Relaxed structures from a DFT study of Pt on Ir's site at the 1/2⟨110⟩ edge dislocation in Ir (Fm-3m)

They can include metastable forms and reference structures, such as a clean host or a free molecule. Learned potentials proposed many of the starting structures, and made any amorphous part.

The defect in the dipole's cell (Ir743Pt), relaxed in PBEsol with the first 502 atoms held:
744
Lattice="42.242 0 0 0.0701 26.5451 2.3458 0 0 9.383" pbc="T T T"
Ir 19.674 1.133 0.743
Ir 2.668 1.22 0.73
Ir 16.853 1.278 0.72
Ir 5.489 1.352 0.706
Ir 8.315 1.439 0.677
Ir 11.181 1.449 0.669
Ir 14.026 1.4 0.69
Ir 28.224 7.383 0.734
Ir 25.526 7.457 0.736
Ir 22.84 7.565 0.741
Ir 41.702 7.654 0.747
Ir 30.897 0.72 0.81
Ir 33.708 0.748 0.805
Ir 28.086 0.762 0.802
Ir 36.507 0.834 0.788
Ir 25.286 0.861 0.784
Ir 22.484 0.992 0.763
Ir 39.303 0.955 0.769
Ir 42.103 1.085 0.75
Ir 20.177 7.7 0.76
Ir 2.107 7.796 0.775
Ir 17.555 7.863 0.803
Ir 4.707 7.96 0.83
Ir 7.276 8.044 0.896
Ir 9.841 8.022 0.949
Ir 12.414 8.031 0.931
Ir 14.977 8.009 0.867
Ir 6.8 3.602 1.431
Ir 9.733 3.622 1.377
Ir 12.665 3.618 1.392
Ir 26.747 3.003 1.547
Ir 23.969 3.109 1.533
Ir 37.836 3.08 1.538
Ir 21.181 3.238 1.515
Ir 40.616 3.198 1.523
Ir 1.162 3.329 1.503
Ir 18.383 3.382 1.49
Ir 3.962 3.468 1.474
Ir 15.565 3.534 1.456
Ir 24.257 9.728 1.515
Ir 21.604 9.854 1.529
Ir 21.813 16.566 1.547
Ir 29.52 2.937 1.554
Ir 32.292 2.931 1.555
Ir 35.063 2.984 1.55
Ir 18.97 10.005 1.554
Ir 3.313 10.1 1.57
Ir 5.931 10.223 1.606
Ir 13.737 10.248 1.623
Ir 16.351 10.158 1.589
Ir 8.541 10.271 1.633
Ir 11.137 10.272 1.638
Ir 19.172 16.71 1.567
Ir 16.514 16.827 1.579
Ir 5.818 16.881 1.584
Ir 8.494 16.936 1.588
Ir 11.169 16.945 1.59
Ir 13.844 16.908 1.586
Ir 8.284 5.759 2.011
Ir 11.192 5.761 1.983
Ir 14.15 5.728 2.069
Ir 17.116 5.632 2.23
Ir 5.264 5.703 2.182
Ir 30.916 5.138 2.314
Ir 25.435 5.249 2.306
Ir 28.178 5.171 2.312
Ir 33.652 5.159 2.313
Ir 36.393 5.227 2.308
Ir 39.138 5.327 2.3
Ir 22.684 5.359 2.296
Ir 41.892 5.447 2.288
Ir 19.923 5.49 2.277
Ir 2.424 5.579 2.26
Ir 22.99 12.017 2.301
Ir 20.355 12.164 2.323
Ir 23.235 18.714 2.306
Ir 20.597 18.867 2.339
Ir 21.048 25.434 2.341
Ir 40.864 25.39 2.347
Ir 1.424 25.523 2.329
Ir 4.221 25.648 2.309
Ir 18.241 25.573 2.321
Ir 7.017 25.749 2.291
Ir 15.44 25.696 2.301
Ir 9.823 25.798 2.282
Ir 12.638 25.779 2.285
Ir 17.726 12.317 2.352
Ir 4.569 12.395 2.368
Ir 15.094 12.433 2.383
Ir 7.204 12.476 2.398
Ir 9.835 12.503 2.415
Ir 12.462 12.49 2.409
Ir 17.926 18.993 2.353
Ir 4.428 19.056 2.357
Ir 7.128 19.131 2.358
Ir 15.235 19.091 2.356
Ir 9.832 19.166 2.358
Ir 12.534 19.152 2.358
Ir 26.69 25.154 2.39
Ir 23.864 25.29 2.364
Ir 6.901 1.404 3.036
Ir 12.611 1.437 3.022
Ir 9.741 1.451 3.015
Ir 26.686 0.806 3.139
Ir 35.109 0.785 3.143
Ir 23.885 0.924 3.119
Ir 37.904 0.892 3.124
Ir 40.702 1.019 3.105
Ir 21.08 1.062 3.099
Ir 1.263 1.153 3.086
Ir 18.266 1.205 3.077
Ir 4.078 1.289 3.065
Ir 15.44 1.345 3.052
Ir 26.874 7.415 3.08
Ir 24.181 7.507 3.083
Ir 21.505 7.63 3.094
Ir 0.788 7.722 3.104
Ir 18.86 7.777 3.123
Ir 3.413 7.877 3.145
Ir 21.742 14.33 3.109
Ir 19.109 14.479 3.132
Ir 16.465 14.604 3.149
Ir 19.435 21.139 3.143
Ir 2.979 21.211 3.135
Ir 5.723 21.307 3.128
Ir 13.938 21.339 3.125
Ir 16.682 21.254 3.132
Ir 8.463 21.368 3.123
Ir 11.2 21.38 3.123
Ir 29.49 0.733 3.153
Ir 32.305 0.725 3.155
Ir 16.264 7.949 3.179
Ir 5.994 8.019 3.209
Ir 13.695 8.034 3.247
Ir 5.849 14.661 3.157
Ir 8.505 14.715 3.168
Ir 11.159 14.723 3.171
Ir 13.813 14.687 3.163
Ir 25.017 20.865 3.222
Ir 22.2 21.005 3.166
Ir 8.557 8.041 3.273
Ir 11.129 8.018 3.297
Ir 8.262 3.624 3.741
Ir 11.193 3.619 3.722
Ir 19.783 3.308 3.849
Ir 2.56 3.398 3.836
Ir 5.374 3.54 3.803
Ir 16.979 3.456 3.82
Ir 14.134 3.597 3.773
Ir 30.906 2.926 3.9
Ir 28.134 2.964 3.897
Ir 33.677 2.951 3.899
Ir 36.449 3.028 3.89
Ir 25.36 3.052 3.886
Ir 39.225 3.137 3.877
Ir 22.576 3.172 3.871
Ir 42.009 3.262 3.859
Ir 25.59 9.676 3.856
Ir 22.928 9.787 3.867
Ir 20.285 9.927 3.886
Ir 2.001 10.024 3.9
Ir 17.659 10.085 3.916
Ir 4.623 10.17 3.934
Ir 23.126 16.487 3.878
Ir 20.495 16.641 3.904
Ir 4.482 16.838 3.927
Ir 17.845 16.773 3.92
Ir 7.156 16.914 3.933
Ir 9.832 16.946 3.935
Ir 12.507 16.933 3.934
Ir 15.18 16.873 3.929
Ir 1.507 23.342 3.911
Ir 20.944 23.258 3.926
Ir 18.154 23.39 3.906
Ir 4.286 23.459 3.897
Ir 7.058 23.548 3.886
Ir 15.374 23.501 3.892
Ir 9.83 23.593 3.882
Ir 12.601 23.575 3.884
Ir 15.043 10.213 3.953
Ir 7.238 10.257 3.968
Ir 9.84 10.274 3.984
Ir 12.435 10.265 3.979
Ir 23.743 23.113 3.952
Ir 9.744 5.763 4.33
Ir 6.777 5.737 4.43
Ir 12.648 5.752 4.35
Ir 15.676 5.691 4.517
Ir 24.061 5.301 4.647
Ir 37.765 5.274 4.65
Ir 21.305 5.423 4.634
Ir 40.514 5.385 4.641
Ir 1.031 5.513 4.623
Ir 3.833 5.646 4.58
Ir 18.526 5.561 4.604
Ir 24.311 11.953 4.638
Ir 5.619 25.703 4.646
Ir 14.04 25.745 4.637
Ir 8.418 25.781 4.63
Ir 11.232 25.798 4.628
Ir 29.547 5.148 4.66
Ir 32.284 5.142 4.66
Ir 26.807 5.205 4.655
Ir 35.022 5.188 4.657
Ir 21.671 12.089 4.657
Ir 19.04 12.241 4.683
Ir 3.253 12.332 4.699
Ir 5.886 12.443 4.729
Ir 16.41 12.382 4.713
Ir 13.778 12.468 4.744
Ir 21.922 18.794 4.672
Ir 19.265 18.933 4.693
Ir 16.582 19.046 4.701
Ir 5.777 19.098 4.703
Ir 13.885 19.127 4.703
Ir 8.48 19.154 4.704
Ir 11.183 19.165 4.704
Ir 25.277 25.217 4.721
Ir 22.454 25.363 4.698
Ir 19.644 25.504 4.677
Ir 42.266 25.457 4.684
Ir 2.823 25.587 4.665
Ir 16.84 25.638 4.656
Ir 8.52 12.495 4.755
Ir 11.148 12.501 4.761
Ir 28.104 25.104 4.752
Ir 19.675 1.132 5.434
Ir 42.103 1.085 5.442
Ir 2.668 1.22 5.422
Ir 16.853 1.279 5.411
Ir 5.489 1.353 5.398
Ir 8.315 1.439 5.369
Ir 11.181 1.449 5.36
Ir 14.027 1.4 5.381
Ir 28.224 7.383 5.425
Ir 25.526 7.457 5.427
Ir 22.84 7.565 5.433
Ir 41.702 7.653 5.439
Ir 23.057 14.252 5.441
Ir 30.897 0.719 5.501
Ir 33.708 0.748 5.496
Ir 28.086 0.762 5.494
Ir 36.507 0.834 5.479
Ir 25.286 0.861 5.475
Ir 22.484 0.992 5.455
Ir 39.303 0.955 5.46
Ir 20.177 7.7 5.451
Ir 2.107 7.796 5.467
Ir 17.555 7.863 5.494
Ir 4.706 7.96 5.521
Ir 20.427 14.406 5.467
Ir 17.789 14.546 5.487
Ir 4.521 14.617 5.497
Ir 7.177 14.694 5.509
Ir 9.832 14.725 5.517
Ir 12.485 14.711 5.514
Ir 15.139 14.652 5.502
Ir 23.603 20.935 5.532
Ir 20.814 21.075 5.497
Ir 18.057 21.2 5.483
Ir 4.352 21.263 5.477
Ir 7.094 21.343 5.471
Ir 15.309 21.3 5.474
Ir 9.832 21.38 5.468
Ir 12.568 21.366 5.469
Ir 7.276 8.044 5.588
Ir 9.841 8.022 5.641
Ir 12.414 8.031 5.622
Ir 14.977 8.009 5.559
Ir 15.564 3.534 6.148
Ir 6.8 3.602 6.122
Ir 9.733 3.622 6.068
Ir 12.665 3.618 6.084
Ir 29.52 2.937 6.245
Ir 32.292 2.931 6.246
Ir 26.747 3.003 6.238
Ir 35.063 2.984 6.241
Ir 23.969 3.109 6.225
Ir 37.836 3.08 6.229
Ir 21.181 3.238 6.207
Ir 40.616 3.198 6.214
Ir 1.162 3.329 6.194
Ir 18.384 3.381 6.181
Ir 3.962 3.468 6.166
Ir 24.257 9.728 6.206
Ir 21.604 9.854 6.221
Ir 18.97 10.005 6.245
Ir 21.813 16.566 6.238
Ir 2.897 23.403 6.249
Ir 16.763 23.449 6.244
Ir 5.673 23.508 6.236
Ir 13.988 23.544 6.232
Ir 8.444 23.577 6.229
Ir 11.215 23.592 6.228
Ir 3.313 10.1 6.262
Ir 5.931 10.223 6.298
Ir 13.737 10.248 6.314
Ir 16.351 10.158 6.28
Ir 8.541 10.271 6.324
Ir 11.137 10.272 6.33
Ir 19.172 16.71 6.259
Ir 16.514 16.827 6.271
Ir 5.818 16.881 6.276
Ir 8.494 16.936 6.28
Ir 11.169 16.945 6.281
Ir 13.844 16.908 6.277
Ir 25.15 23.037 6.315
Ir 22.343 23.187 6.283
Ir 19.548 23.326 6.261
Ir 8.284 5.759 6.702
Ir 11.192 5.761 6.675
Ir 14.15 5.728 6.76
Ir 17.116 5.632 6.922
Ir 5.264 5.703 6.873
Ir 30.916 5.138 7.006
Ir 25.435 5.249 6.998
Ir 28.178 5.17 7.004
Ir 33.652 5.159 7.005
Ir 36.393 5.227 7
Ir 39.138 5.327 6.992
Ir 22.684 5.359 6.987
Ir 41.892 5.447 6.98
Ir 19.923 5.49 6.968
Ir 2.424 5.579 6.952
Ir 22.99 12.017 6.993
Ir 20.355 12.164 7.015
Ir 17.726 12.317 7.043
Ir 23.235 18.714 6.997
Ir 20.597 18.867 7.031
Ir 17.926 18.993 7.044
Ir 4.428 19.056 7.048
Ir 7.128 19.131 7.049
Ir 15.235 19.091 7.048
Ir 9.832 19.166 7.05
Ir 12.534 19.152 7.049
Ir 21.048 25.434 7.033
Ir 40.864 25.39 7.039
Ir 1.424 25.523 7.02
Ir 4.221 25.648 7.001
Ir 18.241 25.573 7.013
Ir 7.017 25.749 6.983
Ir 15.441 25.696 6.992
Ir 9.823 25.798 6.973
Ir 12.638 25.779 6.977
Ir 4.569 12.395 7.059
Ir 15.094 12.433 7.075
Ir 7.204 12.476 7.089
Ir 9.835 12.503 7.106
Ir 12.462 12.49 7.101
Ir 26.691 25.154 7.082
Ir 23.864 25.29 7.055
Ir 15.44 1.345 7.743
Ir 6.901 1.405 7.728
Ir 12.611 1.437 7.714
Ir 9.741 1.451 7.706
Ir 29.49 0.733 7.845
Ir 32.305 0.726 7.846
Ir 26.686 0.806 7.831
Ir 35.109 0.785 7.834
Ir 23.885 0.924 7.811
Ir 37.904 0.892 7.816
Ir 40.702 1.019 7.797
Ir 21.08 1.062 7.791
Ir 1.264 1.153 7.778
Ir 18.266 1.205 7.769
Ir 4.078 1.289 7.756
Ir 26.874 7.415 7.772
Ir 24.181 7.507 7.775
Ir 21.505 7.63 7.786
Ir 0.788 7.722 7.796
Ir 18.86 7.777 7.815
Ir 3.413 7.877 7.837
Ir 21.742 14.33 7.801
Ir 19.109 14.479 7.824
Ir 16.465 14.604 7.841
Ir 5.849 14.661 7.849
Ir 19.435 21.139 7.835
Ir 2.979 21.211 7.827
Ir 5.723 21.307 7.819
Ir 13.938 21.339 7.817
Ir 16.682 21.254 7.824
Ir 8.463 21.368 7.815
Ir 11.2 21.38 7.814
Ir 16.264 7.949 7.87
Ir 5.994 8.019 7.9
Ir 13.695 8.034 7.938
Ir 8.505 14.715 7.86
Ir 11.159 14.723 7.863
Ir 13.813 14.687 7.855
Ir 25.017 20.865 7.913
Ir 22.2 21.005 7.857
Ir 8.558 8.041 7.964
Ir 11.129 8.018 7.988
Ir 8.262 3.625 8.433
Ir 11.194 3.619 8.413
Ir 19.783 3.308 8.541
Ir 2.56 3.398 8.527
Ir 5.374 3.54 8.494
Ir 16.979 3.456 8.511
Ir 14.134 3.597 8.465
Ir 25.59 9.676 8.547
Ir 30.906 2.926 8.592
Ir 28.134 2.964 8.589
Ir 33.677 2.951 8.591
Ir 36.449 3.028 8.582
Ir 25.359 3.052 8.578
Ir 39.225 3.137 8.568
Ir 22.576 3.172 8.562
Ir 42.009 3.262 8.551
Ir 22.928 9.787 8.558
Ir 20.285 9.927 8.577
Ir 2.001 10.024 8.591
Ir 17.659 10.085 8.608
Ir 4.623 10.17 8.625
Ir 15.043 10.213 8.644
Ir 23.126 16.487 8.569
Ir 20.495 16.641 8.596
Ir 4.482 16.838 8.619
Ir 17.845 16.773 8.612
Ir 7.156 16.914 8.624
Ir 9.832 16.946 8.627
Ir 12.507 16.933 8.625
Ir 15.18 16.873 8.62
Ir 23.743 23.113 8.644
Ir 1.507 23.342 8.603
Ir 20.944 23.258 8.617
Ir 18.154 23.39 8.598
Ir 4.286 23.459 8.588
Ir 7.058 23.548 8.577
Ir 15.374 23.501 8.583
Ir 9.83 23.593 8.574
Ir 12.601 23.575 8.575
Ir 7.238 10.257 8.659
Ir 9.84 10.274 8.675
Ir 12.435 10.265 8.671
Ir 9.744 5.764 9.022
Ir 12.648 5.752 9.041
Ir 6.776 5.737 9.122
Ir 15.676 5.691 9.209
Ir 26.807 5.205 9.347
Ir 35.022 5.188 9.348
Ir 24.061 5.301 9.339
Ir 37.765 5.274 9.342
Ir 21.305 5.423 9.326
Ir 40.515 5.385 9.332
Ir 1.031 5.513 9.315
Ir 3.833 5.646 9.271
Ir 18.526 5.561 9.295
Ir 24.311 11.953 9.33
Ir 21.671 12.089 9.349
Ir 16.84 25.638 9.348
Ir 5.619 25.703 9.337
Ir 14.04 25.745 9.329
Ir 8.418 25.781 9.322
Ir 11.232 25.798 9.319
Ir 29.547 5.148 9.351
Ir 32.284 5.142 9.352
Ir 19.04 12.241 9.374
Ir 3.253 12.332 9.39
Ir 5.886 12.443 9.421
Ir 16.41 12.382 9.404
Ir 8.52 12.495 9.446
Ir 13.777 12.468 9.436
Ir 21.922 18.794 9.363
Ir 19.265 18.933 9.385
Ir 16.582 19.046 9.392
Ir 5.777 19.098 9.395
Ir 13.885 19.127 9.395
Ir 8.48 19.154 9.395
Ir 11.183 19.165 9.395
Ir 28.104 25.105 9.444
Ir 25.277 25.217 9.413
Ir 22.454 25.363 9.389
Ir 19.644 25.504 9.369
Ir 42.266 25.457 9.375
Ir 2.823 25.587 9.356
Ir 11.148 12.501 9.452
Ir 23.057 14.252 10.132
Ir 20.427 14.406 10.159
Ir 17.789 14.546 10.179
Ir 4.521 14.617 10.188
Ir 7.177 14.694 10.201
Ir 9.832 14.725 10.209
Ir 12.485 14.711 10.206
Ir 15.139 14.652 10.194
Ir 23.603 20.935 10.224
Ir 20.814 21.075 10.189
Ir 18.057 21.2 10.175
Ir 4.352 21.263 10.168
Ir 7.094 21.343 10.162
Ir 15.309 21.3 10.166
Ir 9.832 21.38 10.16
Ir 12.568 21.366 10.161
Ir 2.897 23.403 10.941
Ir 16.763 23.449 10.936
Ir 5.673 23.508 10.928
Ir 13.988 23.544 10.924
Ir 8.444 23.577 10.92
Ir 11.215 23.592 10.92
Ir 25.15 23.037 11.006
Ir 22.343 23.187 10.975
Ir 19.548 23.326 10.952
Ir 30.926 7.353 0.733
Ir 33.63 7.371 0.734
Ir 36.332 7.434 0.734
Ir 39.026 7.532 0.736
Ir 26.924 9.634 1.507
Ir 29.598 9.581 1.503
Ir 32.272 9.574 1.502
Ir 34.949 9.613 1.505
Ir 37.622 9.696 1.511
Ir 40.284 9.812 1.522
Ir 0.686 9.95 1.541
Ir 32.242 16.248 1.454
Ir 27.053 16.293 1.478
Ir 29.659 16.252 1.456
Pt 34.861 16.265 1.474
Ir 24.435 16.409 1.514
Ir 37.486 16.376 1.512
Ir 40.095 16.521 1.541
Ir 0.491 16.664 1.564
Ir 3.15 16.787 1.577
Ir 30.959 18.503 2.137
Ir 25.825 18.546 2.246
Ir 28.391 18.484 2.179
Ir 33.533 18.501 2.166
Ir 36.094 18.535 2.244
Ir 28.289 11.823 2.272
Ir 30.942 11.794 2.266
Ir 33.596 11.806 2.271
Ir 25.635 11.898 2.285
Ir 36.254 11.867 2.283
Ir 38.904 11.979 2.297
Ir 41.544 12.115 2.315
Ir 1.937 12.261 2.339
Ir 38.682 18.671 2.299
Ir 41.314 18.822 2.337
Ir 1.738 18.95 2.352
Ir 29.523 25.078 2.417
Ir 32.394 25.072 2.42
Ir 35.23 25.131 2.394
Ir 38.052 25.254 2.368
Ir 29.635 14.024 3.026
Ir 32.265 14.022 3.021
Ir 27.004 14.073 3.048
Ir 29.575 7.362 3.079
Ir 32.278 7.356 3.079
Ir 34.981 7.398 3.079
Ir 37.68 7.48 3.081
Ir 40.367 7.59 3.086
Ir 34.895 14.031 3.059
Ir 37.526 14.146 3.072
Ir 24.372 14.179 3.079
Ir 40.161 14.283 3.103
Ir 0.554 14.429 3.126
Ir 3.196 14.561 3.143
Ir 0.226 21.094 3.146
Ir 36.887 20.832 3.227
Ir 39.703 20.964 3.17
Ir 28.017 20.782 3.396
Ir 33.859 20.775 3.415
Ir 30.949 20.757 3.454
Ir 30.935 9.573 3.847
Ir 33.611 9.588 3.85
Ir 30.955 16.248 3.8
Ir 33.549 16.249 3.825
Ir 25.744 16.341 3.841
Ir 28.356 16.264 3.81
Ir 28.261 9.601 3.85
Ir 36.286 9.65 3.854
Ir 38.955 9.752 3.861
Ir 41.608 9.879 3.876
Ir 36.171 16.311 3.853
Ir 38.785 16.446 3.874
Ir 41.414 16.595 3.901
Ir 1.819 16.728 3.917
Ir 40.963 23.214 3.93
Ir 35.339 22.934 3.994
Ir 26.569 22.961 3.988
Ir 38.165 23.076 3.957
Ir 29.488 22.901 4.052
Ir 32.407 22.901 4.058
Ir 29.672 18.495 4.496
Ir 32.246 18.494 4.489
Ir 34.808 18.48 4.546
Ir 29.616 11.803 4.614
Ir 32.268 11.795 4.613
Ir 34.925 11.835 4.621
Ir 26.962 11.854 4.624
Ir 37.58 11.92 4.635
Ir 27.109 18.499 4.558
Ir 24.535 18.626 4.624
Ir 37.383 18.589 4.615
Ir 40.225 12.044 4.651
Ir 0.62 12.187 4.672
Ir 39.991 18.75 4.668
Ir 0.402 18.889 4.692
Ir 3.081 19.006 4.701
Ir 36.641 25.187 4.726
Ir 39.462 25.324 4.703
Ir 30.957 25.071 4.77
Ir 33.818 25.091 4.754
Ir 30.926 7.353 5.425
Ir 33.63 7.372 5.425
Ir 36.332 7.435 5.426
Ir 39.026 7.532 5.428
Ir 28.32 14.042 5.38
Ir 30.948 14.016 5.367
Ir 33.577 14.028 5.38
Ir 25.687 14.118 5.41
Ir 36.212 14.089 5.407
Ir 38.846 14.21 5.434
Ir 41.478 14.357 5.461
Ir 1.874 14.498 5.481
Ir 38.297 20.898 5.538
Ir 41.09 21.03 5.5
Ir 1.604 21.155 5.486
Ir 26.485 20.815 5.643
Ir 35.396 20.793 5.662
Ir 29.499 20.763 5.789
Ir 32.393 20.758 5.793
Ir 32.254 16.245 6.146
Ir 29.657 16.251 6.147
Ir 26.924 9.633 6.199
Ir 29.598 9.581 6.194
Ir 32.273 9.575 6.194
Ir 34.949 9.617 6.195
Ir 37.622 9.697 6.203
Ir 40.283 9.812 6.214
Ir 0.686 9.95 6.232
Ir 27.052 16.293 6.169
Ir 34.857 16.273 6.166
Ir 24.436 16.408 6.206
Ir 37.471 16.371 6.2
Ir 40.097 16.521 6.233
Ir 0.492 16.664 6.255
Ir 3.148 16.787 6.269
Ir 36.758 23.005 6.319
Ir 39.566 23.146 6.287
Ir 0.115 23.28 6.265
Ir 28.011 22.911 6.366
Ir 30.95 22.901 6.409
Ir 33.889 22.899 6.373
Ir 30.959 18.504 6.827
Ir 25.824 18.547 6.938
Ir 28.391 18.483 6.87
Ir 33.528 18.48 6.864
Ir 36.096 18.519 6.927
Ir 28.288 11.822 6.963
Ir 30.942 11.794 6.957
Ir 33.596 11.809 6.962
Ir 25.635 11.898 6.976
Ir 36.253 11.871 6.974
Ir 38.904 11.979 6.988
Ir 41.544 12.114 7.007
Ir 1.936 12.261 7.031
Ir 38.68 18.673 6.992
Ir 41.313 18.822 7.028
Ir 1.739 18.95 7.044
Ir 29.522 25.077 7.109
Ir 32.396 25.071 7.111
Ir 35.229 25.131 7.087
Ir 38.052 25.254 7.059
Ir 29.634 14.024 7.717
Ir 32.261 14.018 7.716
Ir 27.003 14.073 7.739
Ir 34.894 14.053 7.739
Ir 29.574 7.361 7.77
Ir 32.277 7.357 7.77
Ir 34.981 7.398 7.772
Ir 37.681 7.48 7.772
Ir 40.368 7.589 7.777
Ir 37.53 14.144 7.767
Ir 24.372 14.179 7.771
Ir 40.162 14.284 7.794
Ir 0.554 14.429 7.817
Ir 3.196 14.561 7.835
Ir 0.227 21.094 7.837
Ir 36.879 20.834 7.925
Ir 39.702 20.964 7.86
Ir 28.016 20.781 8.086
Ir 30.947 20.758 8.147
Ir 33.877 20.77 8.096
Ir 28.261 9.601 8.542
Ir 30.936 9.575 8.539
Ir 33.611 9.588 8.54
Ir 36.287 9.65 8.544
Ir 30.953 16.247 8.487
Ir 25.744 16.341 8.533
Ir 28.355 16.264 8.501
Ir 33.547 16.256 8.484
Ir 36.168 16.316 8.511
Ir 38.954 9.754 8.554
Ir 41.607 9.879 8.567
Ir 38.783 16.445 8.562
Ir 41.414 16.594 8.591
Ir 1.818 16.728 8.609
Ir 38.166 23.075 8.648
Ir 40.963 23.214 8.621
Ir 29.484 22.901 8.744
Ir 32.416 22.895 8.746
Ir 35.339 22.939 8.686
Ir 26.57 22.961 8.68
Ir 27.109 18.498 9.249
Ir 29.672 18.496 9.187
Ir 32.246 18.485 9.189
Ir 34.806 18.505 9.226
Ir 29.615 11.803 9.305
Ir 32.27 11.798 9.304
Ir 34.925 11.83 9.312
Ir 26.962 11.855 9.315
Ir 37.578 11.924 9.327
Ir 40.225 12.044 9.343
Ir 24.535 18.626 9.316
Ir 37.381 18.582 9.311
Ir 0.62 12.188 9.363
Ir 39.991 18.751 9.358
Ir 0.402 18.888 9.383
Ir 3.081 19.006 9.393
Ir 33.816 25.09 9.447
Ir 36.642 25.188 9.417
Ir 39.46 25.323 9.394
Ir 30.959 25.069 9.459
Ir 28.319 14.043 10.072
Ir 30.947 14.019 10.06
Ir 33.571 14.012 10.065
Ir 25.687 14.119 10.102
Ir 36.217 14.073 10.093
Ir 38.845 14.213 10.127
Ir 41.479 14.357 10.152
Ir 1.874 14.498 10.172
Ir 38.299 20.896 10.227
Ir 41.09 21.03 10.192
Ir 1.604 21.155 10.177
Ir 26.486 20.815 10.335
Ir 35.382 20.799 10.363
Ir 29.498 20.764 10.48
Ir 32.395 20.76 10.479
Ir 36.76 23.005 11.009
Ir 39.566 23.146 10.979
Ir 0.115 23.28 10.957
Ir 28.011 22.912 11.059
Ir 30.951 22.902 11.098
Ir 33.884 22.903 11.069
